Relaxed structures from a DFT study of 1,3-dimethylimidazol-2-ylidene adsorbed on β-Si3N4(0001) with 6.0 NH2 and 6.0 NH per nm²

They can include metastable forms and reference structures, such as a clean host or a free molecule. Learned potentials proposed many of the starting structures, and made any amorphous part.

A slab (C5H53N71Si45), relaxed in r2SCAN+rVV10 with the first 60 atoms held:
174
Lattice="13.1581 0 0 -6.5791 11.3953 0 0 0 30" pbc="T T F"
H 10.907 0.976 5
H 6.859 1.361 5
H 1.971 1.461 5
H 4.328 4.775 5
H 0.28 5.159 5
H 8.55 5.26 5
H -2.251 8.573 5
H 6.859 8.957 5
H 1.971 9.058 5
H 4.546 1.866 5.36
H -0.657 2.727 5.36
H 9.268 3.005 5.359
H -2.033 5.664 5.36
H 5.922 6.525 5.36
H 2.689 6.803 5.359
H 4.546 9.463 5.36
H -0.657 10.323 5.36
H -3.89 10.602 5.359
N 8.772 0 6.197
Si 10.487 0.212 6.197
Si 7.731 1.379 6.197
Si 1.52 2.207 6.197
N -0.203 2.392 6.197
N 4.609 2.426 6.197
N 8.752 2.779 6.197
N 2.193 3.798 6.197
Si 3.908 4.011 6.197
Si 1.152 5.177 6.197
Si 8.099 6.006 6.197
N -1.97 6.225 6.197
N 6.376 6.191 6.197
N 2.173 6.577 6.197
N -4.386 7.597 6.197
Si -2.672 7.809 6.197
Si 7.731 8.975 6.197
Si 1.52 9.804 6.197
N -0.203 9.989 6.197
N 4.609 10.023 6.197
N -4.406 10.375 6.197
N 4.386 0 7.649
N 10.985 1.02 7.649
N 1.97 1.372 7.649
N 6.782 1.406 7.649
Si 5.059 1.591 7.649
Si -1.152 2.42 7.649
Si 9.251 3.586 7.649
N -2.193 3.799 7.649
N 4.406 4.818 7.649
N 0.203 5.205 7.649
N 8.549 5.171 7.649
Si -1.52 5.389 7.649
Si 5.427 6.218 7.649
Si 2.672 7.384 7.649
N 4.386 7.597 7.649
N -2.173 8.617 7.649
N 1.97 8.969 7.649
N 6.782 9.003 7.649
Si 5.059 9.188 7.649
Si -1.152 10.017 7.649
Si -3.908 11.183 7.649
N 8.772 0.001 9.132
Si 10.493 0.2 9.101
Si 7.737 1.391 9.102
Si 1.506 2.209 9.1
N -0.22 2.391 9.095
N 4.618 2.413 9.096
N 8.76 2.792 9.096
N 2.193 3.798 9.126
Si 3.913 3.999 9.102
Si 1.159 5.189 9.102
Si 8.085 6.006 9.102
N -1.963 6.212 9.095
N 6.36 6.189 9.096
N 2.181 6.591 9.094
N -4.386 7.596 9.132
Si -2.665 7.797 9.102
Si 7.738 8.986 9.102
Si 1.506 9.805 9.102
N -0.219 9.989 9.095
N 4.618 10.01 9.095
N -4.398 10.388 9.094
N 10.99 1.003 10.557
N 1.952 1.375 10.551
N 6.795 1.42 10.558
Si 5.074 1.589 10.559
Si -1.163 2.41 10.557
Si 9.248 3.602 10.556
N 4.411 4.799 10.556
N 0.216 5.219 10.555
N 8.531 5.174 10.558
Si -1.502 5.387 10.556
Si 5.415 6.203 10.559
Si 2.667 7.399 10.556
N 4.387 7.595 10.649
N -2.17 8.601 10.557
N 1.954 8.975 10.556
N 6.795 9.015 10.557
Si 5.075 9.181 10.556
Si -1.164 10.006 10.557
Si -3.912 11.198 10.555
N 4.386 0.001 10.651
N -2.193 3.8 10.65
N -0.16 2.419 11.941
N 4.565 2.456 11.943
N 8.757 2.723 11.939
N 6.421 6.21 11.942
N -2.018 6.254 11.935
N 2.171 6.527 11.936
N -0.158 10.017 11.939
N 4.561 10.046 11.938
N -4.405 10.321 11.937
Si 10.476 0.223 12.014
Si 7.724 1.362 12.019
Si 1.537 2.211 12.011
Si 3.891 4.027 12.021
Si 1.141 5.164 12.024
Si 8.116 6.006 12.02
Si -2.683 7.824 12.019
Si 7.723 8.96 12.02
Si 1.537 9.803 12.02
N 8.773 -0.001 12.188
N 2.189 3.799 12.164
N 8.771 7.596 12.187
H 4.142 1.826 12.624
H 9.511 2.684 12.623
H -0.484 3.115 12.614
H -2.411 5.621 12.63
H 2.925 6.485 12.621
H 6.074 6.878 12.63
H 4.14 9.412 12.618
H -3.654 10.286 12.625
H -0.5 10.69 12.624
N 10.933 1.112 13.435
N 6.724 1.3 13.431
N 2.093 1.382 13.424
N 4.305 4.927 13.434
N 0.155 5.091 13.431
N 8.675 5.171 13.434
N -2.24 8.723 13.431
N 6.723 8.894 13.43
N 2.096 8.973 13.43
H 1.753 0.437 13.545
H 11.925 1.281 13.545
H 6.057 2.05 13.551
H 8.341 4.226 13.558
H 5.273 5.124 13.636
H -0.491 5.852 13.582
H 1.787 8.02 13.562
H -1.257 8.916 13.561
H 6.056 9.642 13.557
H 10.535 0.72 14.279
H 7.226 1.105 14.286
H 1.917 1.931 14.256
H 3.768 4.702 14.259
H 0.64 4.826 14.287
H 8.574 5.709 14.284
H -2.664 8.382 14.282
H 7.226 8.698 14.284
H 2.017 9.506 14.284
H -1.842 3.232 14.945
H 3.799 2.143 15.726
C -1.43 3.563 15.9
H -1.23 4.629 15.852
N -0.177 2.886 16.187
C 1.037 3.506 16.157
C -0.091 1.551 16.532
N 1.882 2.491 16.508
H 3.545 3.705 16.542
H 12.207 0.908 16.611
C 3.322 2.642 16.573
C 1.224 1.297 16.738
H 11.011 3.362 16.697
H 1.734 0.39 17.016
H 3.703 2.219 17.503

A slab (C5H53N71Si45), relaxed in r2SCAN+rVV10 with the first 60 atoms held:
174
Lattice="13.1581 0 0 -6.5791 11.3953 0 0 0 30" pbc="T T F"
H 10.907 0.976 5
H 6.859 1.361 5
H 1.971 1.461 5
H 4.328 4.775 5
H 0.28 5.159 5
H 8.55 5.26 5
H -2.251 8.573 5
H 6.859 8.957 5
H 1.971 9.058 5
H 4.546 1.866 5.36
H -0.657 2.727 5.36
H 9.268 3.005 5.359
H -2.033 5.664 5.36
H 5.922 6.525 5.36
H 2.689 6.803 5.359
H 4.546 9.463 5.36
H -0.657 10.323 5.36
H -3.89 10.602 5.359
N 8.772 0 6.197
Si 10.487 0.212 6.197
Si 7.731 1.379 6.197
Si 1.52 2.207 6.197
N -0.203 2.392 6.197
N 4.609 2.426 6.197
N 8.752 2.779 6.197
N 2.193 3.798 6.197
Si 3.908 4.011 6.197
Si 1.152 5.177 6.197
Si 8.099 6.006 6.197
N -1.97 6.225 6.197
N 6.376 6.191 6.197
N 2.173 6.577 6.197
N -4.386 7.597 6.197
Si -2.672 7.809 6.197
Si 7.731 8.975 6.197
Si 1.52 9.804 6.197
N -0.203 9.989 6.197
N 4.609 10.023 6.197
N -4.406 10.375 6.197
N 4.386 0 7.649
N 10.985 1.02 7.649
N 1.97 1.372 7.649
N 6.782 1.406 7.649
Si 5.059 1.591 7.649
Si -1.152 2.42 7.649
Si 9.251 3.586 7.649
N -2.193 3.799 7.649
N 4.406 4.818 7.649
N 0.203 5.205 7.649
N 8.549 5.171 7.649
Si -1.52 5.389 7.649
Si 5.427 6.218 7.649
Si 2.672 7.384 7.649
N 4.386 7.597 7.649
N -2.173 8.617 7.649
N 1.97 8.969 7.649
N 6.782 9.003 7.649
Si 5.059 9.188 7.649
Si -1.152 10.017 7.649
Si -3.908 11.183 7.649
N 8.771 -0.001 9.132
Si 10.493 0.2 9.102
Si 7.738 1.39 9.101
Si 1.506 2.208 9.102
N -0.219 2.392 9.094
N 4.617 2.413 9.095
N 8.76 2.792 9.095
N 2.193 3.799 9.126
Si 3.913 3.998 9.101
Si 1.159 5.188 9.102
Si 8.085 6.007 9.102
N -1.961 6.212 9.096
N 6.361 6.191 9.095
N 2.181 6.591 9.096
N -4.385 7.597 9.132
Si -2.664 7.797 9.102
Si 7.738 8.987 9.102
Si 1.505 9.804 9.103
N -0.22 9.988 9.097
N 4.617 10.01 9.095
N -4.399 10.389 9.095
N 10.989 1.003 10.556
N 1.949 1.377 10.555
N 6.794 1.419 10.557
Si 5.073 1.585 10.555
Si -1.162 2.408 10.555
Si 9.25 3.603 10.554
N -2.191 3.8 10.647
N 4.413 4.801 10.553
N 0.218 5.219 10.557
N 8.531 5.175 10.557
Si -1.5 5.386 10.558
Si 5.416 6.207 10.555
Si 2.666 7.398 10.56
N -2.168 8.599 10.559
N 1.95 8.973 10.559
N 6.793 9.011 10.556
Si 5.074 9.182 10.556
Si -1.165 10.006 10.557
Si -3.917 11.201 10.557
N 4.383 -0.001 10.652
N 4.385 7.596 10.65
N -0.16 2.412 11.937
N 4.564 2.448 11.939
N 8.761 2.726 11.936
N 6.42 6.216 11.939
N -2.013 6.251 11.941
N 2.174 6.522 11.943
N -0.158 10.022 11.941
N 4.563 10.049 11.938
N -4.412 10.317 11.933
Si 10.479 0.228 12.019
Si 7.728 1.367 12.015
Si 1.535 2.206 12.026
Si 3.898 4.023 12.013
Si 1.148 5.154 12.02
Si 8.114 6.004 12.02
Si -2.684 7.822 12.019
Si 7.721 8.955 12.018
Si 1.537 9.809 12.02
N 8.774 0.002 12.185
N 2.196 3.794 12.163
N 8.771 7.593 12.188
H 4.133 1.818 12.614
H 9.519 2.679 12.616
H -0.5 3.084 12.624
H -2.422 5.617 12.626
H 2.926 6.474 12.63
H 6.076 6.885 12.627
H 4.148 9.416 12.621
H -3.674 10.302 12.634
H -0.495 10.703 12.62
N 10.919 1.126 13.43
N 6.736 1.319 13.434
N 2.078 1.385 13.432
N 4.335 4.904 13.438
N 0.154 5.07 13.43
N 8.671 5.171 13.431
N -2.235 8.72 13.434
N 6.722 8.889 13.431
N 2.094 8.976 13.43
H 6.06 2.066 13.533
H 5.325 5.084 13.546
H -1.246 8.9 13.543
H 1.707 0.47 13.636
H 11.899 1.334 13.564
H 8.357 4.219 13.56
H -0.501 5.816 13.605
H 1.789 8.022 13.561
H 6.061 9.642 13.56
H 10.492 0.794 14.283
H 7.278 1.221 14.283
H 2.282 1.93 14.267
H 3.975 4.414 14.252
H 0.635 4.775 14.268
H 8.591 5.706 14.285
H -2.632 8.341 14.285
H 7.23 8.694 14.282
H 2.034 9.511 14.285
H 3.84 0.265 14.643
H -1.182 11.093 15.249
C 4.455 0.161 15.534
C 3.84 2.527 15.978
N 4.709 1.482 16.084
H -2.64 10.93 16.265
H 2.955 4.861 16.421
H 4.575 5.578 16.367
N 4.48 3.503 16.686
C 5.833 1.794 16.823
C 3.947 4.838 16.864
H 6.622 1.086 17.015
C 5.692 3.087 17.203
H 6.337 3.729 17.777
H 3.874 5.078 17.926

A slab (C5H53N71Si45), relaxed in r2SCAN+rVV10 with the first 60 atoms held:
174
Lattice="13.1581 0 0 -6.5791 11.3953 0 0 0 30" pbc="T T F"
H 10.907 0.976 5
H 6.859 1.361 5
H 1.971 1.461 5
H 4.328 4.775 5
H 0.28 5.159 5
H 8.55 5.26 5
H -2.251 8.573 5
H 6.859 8.957 5
H 1.971 9.058 5
H 4.546 1.866 5.36
H -0.657 2.727 5.36
H 9.268 3.005 5.359
H -2.033 5.664 5.36
H 5.922 6.525 5.36
H 2.689 6.803 5.359
H 4.546 9.463 5.36
H -0.657 10.323 5.36
H -3.89 10.602 5.359
N 8.772 0 6.197
Si 10.487 0.212 6.197
Si 7.731 1.379 6.197
Si 1.52 2.207 6.197
N -0.203 2.392 6.197
N 4.609 2.426 6.197
N 8.752 2.779 6.197
N 2.193 3.798 6.197
Si 3.908 4.011 6.197
Si 1.152 5.177 6.197
Si 8.099 6.006 6.197
N -1.97 6.225 6.197
N 6.376 6.191 6.197
N 2.173 6.577 6.197
N -4.386 7.597 6.197
Si -2.672 7.809 6.197
Si 7.731 8.975 6.197
Si 1.52 9.804 6.197
N -0.203 9.989 6.197
N 4.609 10.023 6.197
N -4.406 10.375 6.197
N 4.386 0 7.649
N 10.985 1.02 7.649
N 1.97 1.372 7.649
N 6.782 1.406 7.649
Si 5.059 1.591 7.649
Si -1.152 2.42 7.649
Si 9.251 3.586 7.649
N -2.193 3.799 7.649
N 4.406 4.818 7.649
N 0.203 5.205 7.649
N 8.549 5.171 7.649
Si -1.52 5.389 7.649
Si 5.427 6.218 7.649
Si 2.672 7.384 7.649
N 4.386 7.597 7.649
N -2.173 8.617 7.649
N 1.97 8.969 7.649
N 6.782 9.003 7.649
Si 5.059 9.188 7.649
Si -1.152 10.017 7.649
Si -3.908 11.183 7.649
N 8.772 -0.001 9.132
Si 10.493 0.2 9.102
Si 7.738 1.39 9.101
Si 1.506 2.207 9.103
N -0.219 2.392 9.094
N 4.618 2.413 9.095
N 8.76 2.792 9.095
N 2.193 3.798 9.127
Si 3.913 3.998 9.101
Si 1.159 5.188 9.102
Si 8.085 6.007 9.102
N -1.961 6.212 9.096
N 6.361 6.191 9.095
N 2.181 6.591 9.095
N -4.385 7.597 9.132
Si -2.664 7.797 9.102
Si 7.738 8.987 9.102
Si 1.506 9.804 9.102
N -0.219 9.988 9.096
N 4.617 10.01 9.095
N -4.398 10.388 9.094
N 10.988 1.003 10.556
N 1.95 1.375 10.554
N 6.794 1.419 10.556
Si 5.073 1.586 10.557
Si -1.162 2.409 10.556
Si 9.249 3.603 10.555
N -2.192 3.8 10.648
N 4.412 4.801 10.553
N 0.218 5.219 10.557
N 8.532 5.175 10.557
Si -1.5 5.387 10.558
Si 5.416 6.206 10.556
Si 2.666 7.398 10.559
N -2.167 8.599 10.558
N 1.952 8.972 10.558
N 6.794 9.013 10.556
Si 5.075 9.182 10.556
Si -1.165 10.005 10.556
Si -3.915 11.2 10.556
N 4.385 -0.001 10.65
N 4.385 7.596 10.651
N -0.159 2.417 11.936
N 4.565 2.449 11.941
N 8.757 2.725 11.937
N 6.422 6.218 11.938
N -2.01 6.253 11.942
N 2.172 6.523 11.942
N -0.157 10.019 11.939
N 4.562 10.048 11.938
N -4.406 10.316 11.933
Si 10.48 0.227 12.02
Si 7.728 1.364 12.013
Si 1.536 2.203 12.025
Si 3.897 4.023 12.012
Si 1.147 5.154 12.021
Si 8.116 6.006 12.02
Si -2.681 7.823 12.02
Si 7.724 8.957 12.018
Si 1.538 9.806 12.019
N 8.773 0 12.186
N 2.195 3.794 12.167
N -4.385 7.594 12.188
H 4.122 1.82 12.612
H 9.516 2.677 12.617
H -0.5 3.09 12.621
H -2.417 5.619 12.629
H 2.928 6.474 12.625
H 6.077 6.887 12.626
H 4.151 9.416 12.623
H -3.662 10.293 12.628
H -0.499 10.693 12.622
N 10.919 1.127 13.43
N 6.731 1.31 13.434
N 2.09 1.377 13.425
N 4.338 4.915 13.428
N 0.159 5.067 13.434
N 8.673 5.172 13.43
N -2.236 8.725 13.434
N 6.724 8.892 13.43
N 2.093 8.972 13.43
H 5.327 5.093 13.544
H 1.756 0.435 13.566
H 11.899 1.335 13.561
H 6.09 2.085 13.552
H 8.359 4.22 13.558
H -0.496 5.809 13.628
H 1.778 8.02 13.555
H -1.249 8.905 13.556
H 6.066 9.647 13.561
H 10.498 0.79 14.284
H 7.271 1.154 14.275
H 2.095 1.914 14.292
H 3.959 4.475 14.257
H 0.628 4.731 14.263
H 8.593 5.706 14.284
H -2.649 8.365 14.284
H 7.231 8.694 14.282
H 2.015 9.506 14.285
H 4.712 0.435 14.846
H 3.212 0.261 15.778
C 4.24 0.606 15.815
H 2.931 5.884 15.839
N 4.225 2.021 16.142
C 3.092 2.778 16.156
H 6.339 2.307 16.522
C 5.356 2.743 16.475
N 3.571 4.003 16.521
H 4.782 0.055 16.587
H 1.697 4.849 16.596
C 2.732 5.177 16.648
C 4.939 4.009 16.719
H 5.488 4.892 17.002
H 2.909 5.666 17.607

A slab (C5H53N71Si45), relaxed in r2SCAN+rVV10 with the first 60 atoms held:
174
Lattice="13.1581 0 0 -6.5791 11.3953 0 0 0 30" pbc="T T F"
H 10.907 0.976 5
H 6.859 1.361 5
H 1.971 1.461 5
H 4.328 4.775 5
H 0.28 5.159 5
H 8.55 5.26 5
H -2.251 8.573 5
H 6.859 8.957 5
H 1.971 9.058 5
H 4.546 1.866 5.36
H -0.657 2.727 5.36
H 9.268 3.005 5.359
H -2.033 5.664 5.36
H 5.922 6.525 5.36
H 2.689 6.803 5.359
H 4.546 9.463 5.36
H -0.657 10.323 5.36
H -3.89 10.602 5.359
N 8.772 0 6.197
Si 10.487 0.212 6.197
Si 7.731 1.379 6.197
Si 1.52 2.207 6.197
N -0.203 2.392 6.197
N 4.609 2.426 6.197
N 8.752 2.779 6.197
N 2.193 3.798 6.197
Si 3.908 4.011 6.197
Si 1.152 5.177 6.197
Si 8.099 6.006 6.197
N -1.97 6.225 6.197
N 6.376 6.191 6.197
N 2.173 6.577 6.197
N -4.386 7.597 6.197
Si -2.672 7.809 6.197
Si 7.731 8.975 6.197
Si 1.52 9.804 6.197
N -0.203 9.989 6.197
N 4.609 10.023 6.197
N -4.406 10.375 6.197
N 4.386 0 7.649
N 10.985 1.02 7.649
N 1.97 1.372 7.649
N 6.782 1.406 7.649
Si 5.059 1.591 7.649
Si -1.152 2.42 7.649
Si 9.251 3.586 7.649
N -2.193 3.799 7.649
N 4.406 4.818 7.649
N 0.203 5.205 7.649
N 8.549 5.171 7.649
Si -1.52 5.389 7.649
Si 5.427 6.218 7.649
Si 2.672 7.384 7.649
N 4.386 7.597 7.649
N -2.173 8.617 7.649
N 1.97 8.969 7.649
N 6.782 9.003 7.649
Si 5.059 9.188 7.649
Si -1.152 10.017 7.649
Si -3.908 11.183 7.649
N 8.771 0.001 9.131
Si 10.492 0.201 9.101
Si 7.737 1.391 9.102
Si 1.506 2.209 9.101
N -0.219 2.392 9.094
N 4.618 2.413 9.096
N 8.759 2.793 9.095
N 2.193 3.799 9.127
Si 3.913 3.998 9.102
Si 1.159 5.189 9.102
Si 8.084 6.007 9.102
N -1.963 6.211 9.095
N 6.36 6.191 9.096
N 2.182 6.591 9.095
N -4.387 7.597 9.133
Si -2.665 7.797 9.102
Si 7.737 8.987 9.102
Si 1.506 9.805 9.102
N -0.219 9.988 9.095
N 4.617 10.01 9.095
N -4.398 10.388 9.095
N 10.989 1.005 10.554
N 1.954 1.375 10.553
N 6.794 1.421 10.558
Si 5.073 1.588 10.56
Si -1.163 2.41 10.554
Si 9.247 3.602 10.556
N 4.41 4.801 10.556
N 0.216 5.221 10.553
N 8.531 5.176 10.557
Si -1.501 5.387 10.557
Si 5.413 6.206 10.557
Si 2.664 7.4 10.558
N -2.17 8.601 10.557
N 1.954 8.976 10.556
N 6.794 9.018 10.558
Si 5.073 9.184 10.558
Si -1.163 10.005 10.557
Si -3.911 11.198 10.555
N 4.386 -0.001 10.651
N -2.194 3.8 10.651
N 4.385 7.597 10.652
N -0.158 2.42 11.933
N 4.56 2.453 11.942
N 8.753 2.727 11.941
N 6.42 6.217 11.939
N -2.015 6.255 11.938
N 2.163 6.53 11.941
N -0.157 10.015 11.94
N 4.564 10.051 11.941
N -4.403 10.322 11.939
Si 10.479 0.231 12.018
Si 7.724 1.363 12.019
Si 1.538 2.209 12.015
Si 3.892 4.026 12.019
Si 1.142 5.16 12.021
Si 8.114 6.01 12.016
Si -2.682 7.825 12.019
Si 7.723 8.962 12.019
Si 1.538 9.807 12.019
N 8.774 0.002 12.184
N 2.19 3.8 12.162
N -4.388 7.598 12.189
H 4.14 1.827 12.63
H 9.517 2.667 12.614
H -0.496 3.095 12.617
H -2.415 5.622 12.628
H 2.914 6.487 12.628
H 6.074 6.889 12.623
H 4.137 9.419 12.618
H -3.645 10.276 12.62
H -0.496 10.695 12.62
N 10.92 1.139 13.42
N 6.724 1.291 13.429
N 2.079 1.392 13.439
N 4.321 4.928 13.429
N 0.157 5.073 13.426
N 8.666 5.171 13.432
N -2.243 8.725 13.431
N 6.723 8.894 13.43
N 2.101 8.979 13.43
H 1.772 0.429 13.505
H 11.899 1.361 13.546
H 8.332 4.222 13.537
H 6.047 2.028 13.565
H 5.3 5.119 13.583
H -0.495 5.81 13.64
H 1.786 8.029 13.571
H -1.262 8.93 13.562
H 6.045 9.629 13.568
H 0.531 4.608 14.242
H 10.514 0.802 14.283
H 7.218 1.072 14.282
H 1.782 1.906 14.265
H 3.864 4.612 14.274
H 8.528 5.702 14.283
H -2.672 8.395 14.284
H 7.204 8.649 14.283
H 2.041 9.521 14.28
H 10.799 4.036 14.753
H -5.741 10.86 15.57
C -1.999 4.054 15.783
H -1.198 4.782 15.871
C -0.198 2.36 15.979
N -1.489 2.754 16.174
H 1.808 0.783 16.253
C 0.915 0.182 16.392
N -0.233 1.065 16.41
H 10.341 4.335 16.446
C 10.871 1.753 16.69
C 11.673 0.672 16.842
H 9.826 1.893 16.91
H 4.886 11.082 17.224
H -5.595 11.037 17.336
